Relaxed structures: R-3m NaTlO2(10-14) on I4/mmm Na2HgO2(001)

1 cell of NaTlO2(10-14) on 2 of Na2HgO2(001), with [1-210] along [010]; the film is strained by +0.6% and −0.2% in the plane and +0.2% along its normal. The learned potential PET-MAD placed the film on the substrate, for up to three pairs of terminations. DFT then relaxed up to 6 Å on each side of the interface, with the rest of the substrate held and the rest of the film rigid, and the same atoms of each slab alone.

The interface (6 Hg, 22 Na, 32 O and 10 Tl atoms), relaxed in r2SCAN+rVV10:
70
Lattice="3.349 0 0 0 6.698 0 0 0 56" pbc="T T F"
Na 1.682 1.675 7.258
Na 1.682 5.024 7.258
O 0.01 -0.001 7.577
O 0.01 3.348 7.577
Hg 0.006 0.002 9.57
Hg 0.006 3.352 9.57
O 3.346 -0.001 11.552
O 3.346 3.348 11.552
Na 1.675 1.675 11.914
Na 1.675 5.024 11.914
Na 0 0 13.839
Na 0 3.349 13.839
O 1.675 1.675 14.21
O 1.675 5.024 14.21
Hg 1.675 1.675 16.204
Hg 1.675 5.024 16.204
O 1.675 1.675 18.199
O 1.675 5.024 18.199
Na 0 0 18.57
Na 0 3.349 18.57
Na 1.673 1.676 20.498
Na 1.673 5.02 20.501
O 0 0 20.88
O 0 3.348 20.859
Hg 3.34 3.337 22.836
Hg 3.34 6.697 22.857
O 3.331 3.331 24.81
O 3.33 6.691 24.84
Na 1.657 4.979 25.13
Na 1.656 1.691 25.167
O 1.655 1.506 27.432
Na 3.332 3.366 27.352
O 1.656 5.152 27.381
Tl 3.33 6.619 27.413
O 3.33 0.129 29.718
Tl 1.655 1.68 29.762
O 3.33 3.246 29.805
Na 1.655 5.034 29.777
Na 3.33 0.032 32.127
O 1.655 1.811 32.067
Tl 3.33 3.381 32.125
O 1.655 4.951 32.187
O 3.33 3.513 34.435
Na 1.655 1.734 34.495
Tl 1.655 5.083 34.493
O 3.33 6.653 34.555
O 1.655 5.216 36.803
Tl 3.33 0.087 36.862
O 1.655 1.657 36.923
Na 3.33 3.436 36.863
O 3.33 0.22 39.171
Tl 1.655 1.789 39.23
Na 1.655 5.139 39.231
O 3.33 3.359 39.291
O 1.655 1.922 41.539
Na 3.33 0.143 41.6
Tl 3.33 3.491 41.598
O 1.655 5.061 41.659
O 3.33 3.624 43.907
O 3.33 0.065 44.027
Na 1.655 1.845 43.968
Tl 1.655 5.193 43.966
Tl 3.33 0.203 46.331
O 1.656 1.765 46.347
Na 3.329 3.543 46.315
O 1.654 5.324 46.285
O 3.325 0.385 48.658
Tl 1.658 1.963 48.655
Na 1.658 5.214 48.738
O 3.337 3.41 48.764

The strained slab of R-3m NaTlO2(10-14) alone (10 Na, 20 O and 10 Tl atoms), relaxed in r2SCAN+rVV10:
40
Lattice="3.349 0 0 0 6.698 0 0 0 34.56" pbc="T T F"
Na 3.335 3.372 6.59
O 1.708 5.177 6.566
O 1.607 1.5 6.671
Tl 3.342 6.622 6.668
O 3.328 0.123 8.967
Tl 1.653 1.68 8.995
O 3.326 3.253 9.039
Na 1.66 5.038 9.017
O 1.654 1.816 11.301
Na 3.328 0.037 11.362
Tl 3.328 3.385 11.36
O 1.654 4.955 11.421
Na 1.654 1.739 13.73
O 3.328 3.518 13.669
Tl 1.654 5.087 13.728
O 3.328 6.657 13.789
O 1.654 5.22 16.037
Tl 3.328 0.091 16.096
Na 3.328 3.441 16.098
O 1.654 1.661 16.157
O 3.328 0.224 18.405
Tl 1.654 1.793 18.464
O 3.328 3.364 18.525
Na 1.654 5.143 18.466
Na 3.328 0.147 20.834
O 1.654 1.926 20.774
Tl 3.328 3.496 20.832
O 1.654 5.066 20.893
O 3.328 3.628 23.142
Na 1.654 1.849 23.202
Tl 1.654 5.198 23.2
O 3.328 0.07 23.262
Na 3.327 3.548 25.549
O 1.653 5.328 25.52
Tl 3.328 0.207 25.566
O 1.654 1.769 25.581
O 3.323 0.389 27.892
Tl 1.656 1.967 27.889
O 3.335 3.415 27.998
Na 1.656 5.218 27.972
